Relaxed structures from a DFT study of N on O's site in amorphous In-Ga-Zn oxide (In:Ga:Zn = 2:2:1)

They can include metastable forms and reference structures, such as a clean host or a free molecule. Learned potentials proposed many of the starting structures, and made any amorphous part.

A periodic cell (Ga28In28NO97Zn14, charge -1), relaxed in r2SCAN:
168
Lattice="13.0712 0 0 0 13.0712 0 0 0 13.0712" pbc="T T T"
O 1.359 3.932 0.118
O 12.786 6.291 0.073
O 7.415 12.629 0.101
Ga 1.558 5.811 0.365
Ga 11.13 10.441 0.38
O 1.448 11.989 0.391
Ga 7.405 5.418 0.471
O 7.795 7.223 0.455
O 8.841 4.219 0.561
In 10.876 5.128 0.567
O 3.461 5.483 0.657
O 7.175 10.101 0.788
In 11.041 1.049 0.926
O 10.318 11.972 1.021
O 11.675 3.292 1.126
In 6.13 8.374 1.134
O 12.482 9.366 1.055
Ga 1.094 10.34 1.137
In 5.689 11.57 1.117
O 4.267 0.024 1.316
O 6.549 1.877 1.275
O 4.023 3.051 1.342
O 4.412 9.849 1.27
Ga 4.881 1.61 2.012
In 12.666 7.566 2.027
Zn 4.644 4.81 2.053
O 6.625 4.989 2.112
O 9.408 1.37 2.243
O 1.255 6.34 2.203
O 10.921 6.453 2.231
In 8.102 2.944 2.263
In 8.69 12.455 2.253
O 2.056 9.595 2.585
O 12.213 1.114 2.713
O 0.081 11.282 2.686
In 12.827 3.126 2.757
O 6.757 12.195 2.888
O 5.303 8.07 3.003
Ga 3.897 9.413 3.065
O 1.635 3.632 3.32
Ga 0.237 12.895 3.448
Ga 2.096 5.444 3.57
O 3.899 5.495 3.69
O 4.43 1.524 3.794
O 9.367 4.426 3.752
Ga 10.005 6.196 3.764
O 1.904 0.469 3.879
Ga 0.833 10.076 3.9
O 12.781 8.624 4.013
O 9.782 12.2 4.021
O 7.029 2.99 4.066
O 8.348 6.909 4.132
O 4.529 11.037 4.05
Zn 2.669 2.286 4.205
In 7.203 5.057 4.238
Zn 3.687 12.778 4.177
Zn 10.842 0.698 4.342
O 12.045 3.673 4.603
Ga 6.334 11.557 4.582
O 3.388 8.693 4.756
In 4.709 7.079 4.853
O 12.521 0.033 5.144
Zn 5.957 1.789 5.106
Ga 10.288 3.576 5.171
O 1.399 5.654 5.232
O 10.981 6.817 5.193
O 1.37 10.973 5.346
O 9.8 1.865 5.441
N 7.524 10.336 5.395
Ga 11.765 8.487 5.515
Zn 0.535 3.866 5.74
O 5.979 5.63 5.729
In 8.52 8.233 5.717
O 6.104 13.021 5.747
O 10.261 9.476 5.801
In 9.307 11.386 5.823
In 3.29 10.386 6.012
In 1.274 0.05 6.12
O 1.892 2.39 6.091
O 3.318 12.639 6.214
O 6.545 8.055 6.5
O 4.916 2.61 6.585
O 9.994 4.562 6.693
O 4 6.991 6.954
Ga 6.619 9.848 7.001
In 2.054 6.032 7.105
In 11.315 6.141 7.189
O 12.462 7.971 7.208
O 5.031 10.614 7.242
O 0.024 4.91 7.338
Ga 3.248 2.744 7.362
In 9.534 1.583 7.498
O 9.324 12.566 7.518
Zn 6.09 3.685 7.59
Ga 5.801 6.725 7.565
In 4.905 12.806 7.599
O 9.188 7.179 7.699
O 7.937 2.923 7.793
O 2.359 9.78 7.767
O 11.584 2.053 7.924
O 2.811 4.346 8.148
O 0.951 13.035 8.184
O 8.007 9.904 8.251
In 8.745 4.983 8.376
O 6.656 5.364 8.392
In 3.545 8.426 8.697
O 3.496 1.566 8.764
Ga 12.524 0.773 8.858
In 12.38 3.765 8.914
Ga 12.477 8.814 8.868
Zn 8.13 11.755 8.925
O 2.07 6.936 8.963
Ga 9.041 8.544 9
O 5.434 7.821 9.141
O 6.528 12.964 9.071
O 10.977 5.4 9.163
O 0.006 10.458 9.281
In 1.968 11.155 9.308
Zn 7.236 1.725 9.394
O 10.704 9.197 9.37
O 3.936 12.004 9.365
O 5.784 3.092 9.571
O 9.236 1.632 9.703
Zn 1.991 1.095 9.81
O 0.295 2.115 9.95
In 2.374 5.191 10.077
O 11.634 12.881 10.085
Zn 11.324 10.885 10.218
O 8.387 4.647 10.4
Zn 4.329 2.221 10.495
O 0.408 4.699 10.49
O 12.957 7.893 10.456
O 8.19 8.204 10.646
Zn 6.26 8.694 10.623
O 2.84 9.34 10.55
O 9.263 11.731 10.592
Ga 5.336 12.022 10.562
O 6.579 10.647 10.747
Ga 10.008 0.336 10.752
Ga 6.622 4.202 10.762
O 1.633 12.582 10.898
In 11.948 6.127 11.015
O 3.813 4.261 11.245
Ga 1.491 8.255 11.295
O 5.256 0.633 11.534
In 9.345 3.173 11.523
O 7.316 2.548 11.631
O 11.25 4.008 11.66
O 2.246 6.622 11.777
O 2.808 1.87 11.87
In 13.066 2.956 11.973
O 12.092 11.113 12.036
Ga 0.218 12.48 12.098
O 6.171 5.281 12.174
Zn 4.383 6.248 12.211
O 10.25 6.53 12.174
In 8.143 10.89 12.162
O 4.352 11.303 12.164
O 9.87 1.292 12.296
Ga 9.045 7.85 12.255
O 5.027 8.17 12.258
Ga 3.708 9.574 12.458
Ga 6.697 1.166 12.631
In 3.135 12.991 12.598
O 12.74 1.039 12.728
O 9.71 9.521 12.697
Ga 3.147 3.507 12.869
O 1.915 9.165 12.913

A periodic cell (Ga28In28NO97Zn14, charge -1), relaxed in HSE06:
168
Lattice="13.0712 0 0 0 13.0712 0 0 0 13.0712" pbc="T T T"
O 1.345 3.923 0.082
O 12.771 6.285 0.068
O 7.416 12.618 0.096
Ga 1.536 5.796 0.355
O 7.779 7.232 0.443
Ga 11.126 10.448 0.38
O 1.459 11.992 0.397
Ga 7.399 5.429 0.487
O 8.829 4.233 0.597
In 10.865 5.128 0.574
O 3.431 5.473 0.643
O 7.161 10.091 0.762
In 11.043 1.051 0.935
In 6.116 8.382 1.113
O 12.482 9.375 1.062
Ga 1.099 10.344 1.142
In 5.718 11.575 1.13
O 10.339 11.974 1.057
O 11.66 3.3 1.151
O 4.299 0.024 1.289
O 6.539 1.872 1.28
O 4.014 3.052 1.323
O 4.418 9.883 1.257
Ga 4.865 1.616 1.998
Zn 4.618 4.816 2.041
In 12.655 7.572 2.017
O 6.596 5.024 2.113
O 9.397 1.369 2.223
O 1.223 6.334 2.193
O 10.931 6.449 2.235
In 8.091 2.93 2.256
In 8.73 12.453 2.29
O 2.066 9.596 2.58
O 12.209 1.106 2.726
O 0.106 11.282 2.695
In 12.783 3.118 2.785
O 6.805 12.154 2.887
O 5.278 8.072 2.963
Ga 3.908 9.438 3.051
O 1.593 3.621 3.311
Ga 0.244 12.894 3.455
Ga 2.049 5.429 3.56
O 3.846 5.499 3.663
O 4.417 1.54 3.777
O 9.369 4.448 3.781
Ga 10.028 6.204 3.776
O 1.908 0.454 3.894
Ga 0.848 10.068 3.901
O 12.782 8.63 4.012
O 4.549 11.048 4.038
O 7.039 3.02 4.052
O 8.381 6.934 4.126
O 9.8 12.216 4.055
Zn 2.639 2.279 4.2
In 7.216 5.089 4.2
Zn 3.707 12.791 4.207
Zn 10.867 0.702 4.397
O 12.027 3.656 4.625
Ga 6.347 11.557 4.586
O 3.405 8.717 4.743
In 4.658 7.071 4.798
Zn 5.939 1.823 5.093
O 12.547 0.022 5.156
Ga 10.272 3.593 5.198
O 1.401 5.639 5.239
O 11.015 6.799 5.201
O 1.388 10.957 5.35
N 7.542 10.346 5.405
O 9.811 1.879 5.467
Ga 11.772 8.474 5.515
O 5.977 5.707 5.64
In 8.52 8.248 5.702
O 6.083 13.037 5.719
Zn 0.52 3.863 5.755
O 10.265 9.464 5.783
In 9.323 11.373 5.83
In 3.301 10.378 6.015
In 1.285 0.024 6.13
O 1.891 2.389 6.093
O 3.32 12.63 6.226
O 6.594 8.072 6.532
O 4.907 2.642 6.582
O 9.988 4.576 6.719
O 3.995 6.985 6.927
Ga 6.645 9.854 7.012
In 2.072 6.003 7.098
In 11.306 6.151 7.21
O 12.447 7.976 7.218
O 5.058 10.628 7.198
O 0.01 4.912 7.345
Ga 3.243 2.739 7.362
In 9.537 1.579 7.512
Ga 5.799 6.732 7.519
O 9.336 12.57 7.503
Zn 6.098 3.656 7.625
In 4.924 12.773 7.583
O 9.214 7.189 7.71
O 7.947 2.904 7.805
O 2.407 9.784 7.778
O 11.568 2.066 7.951
O 2.794 4.335 8.154
O 0.939 13.046 8.181
O 6.674 5.368 8.304
O 8.022 9.917 8.264
In 8.737 4.99 8.379
In 3.531 8.387 8.7
O 3.484 1.582 8.772
Ga 12.521 0.784 8.861
In 12.373 3.774 8.913
O 2.07 6.909 8.944
Ga 12.479 8.81 8.876
Zn 8.154 11.767 8.923
Ga 9.057 8.553 9.001
O 6.529 12.955 9.044
O 5.42 7.807 9.122
O 10.98 5.399 9.178
O 0.041 10.438 9.29
In 1.993 11.134 9.327
O 3.943 12.003 9.346
Zn 7.237 1.71 9.386
O 10.716 9.217 9.372
O 5.806 3.094 9.603
O 9.227 1.621 9.72
Zn 1.978 1.082 9.804
O 0.283 2.12 9.958
In 2.345 5.181 10.078
O 11.613 12.879 10.057
Zn 11.36 10.893 10.215
O 8.382 4.625 10.393
Zn 4.329 2.212 10.488
O 0.386 4.696 10.488
O 12.958 7.878 10.455
O 2.834 9.319 10.542
O 8.202 8.208 10.644
Zn 6.262 8.681 10.599
O 9.247 11.741 10.609
Ga 5.333 12.016 10.554
Ga 10.008 0.329 10.762
Ga 6.639 4.166 10.819
O 6.564 10.637 10.751
O 1.63 12.571 10.899
In 11.939 6.124 11.025
O 3.786 4.262 11.236
Ga 1.484 8.253 11.303
O 5.287 0.626 11.513
In 9.353 3.16 11.513
O 7.337 2.55 11.681
O 11.237 4.008 11.684
O 2.225 6.617 11.771
O 2.835 1.848 11.877
In 13.04 2.951 11.969
O 12.087 11.139 12.047
O 4.33 11.307 12.135
Ga 0.232 12.486 12.116
O 6.167 5.272 12.191
Zn 4.364 6.237 12.207
O 10.249 6.537 12.187
In 8.125 10.885 12.152
O 9.905 1.3 12.293
Ga 9.044 7.858 12.26
O 5.011 8.166 12.261
Ga 3.71 9.581 12.454
Ga 6.696 1.151 12.642
In 3.142 12.981 12.6
O 12.738 1.042 12.735
O 9.701 9.532 12.706
Ga 3.131 3.498 12.856
O 1.914 9.184 12.901
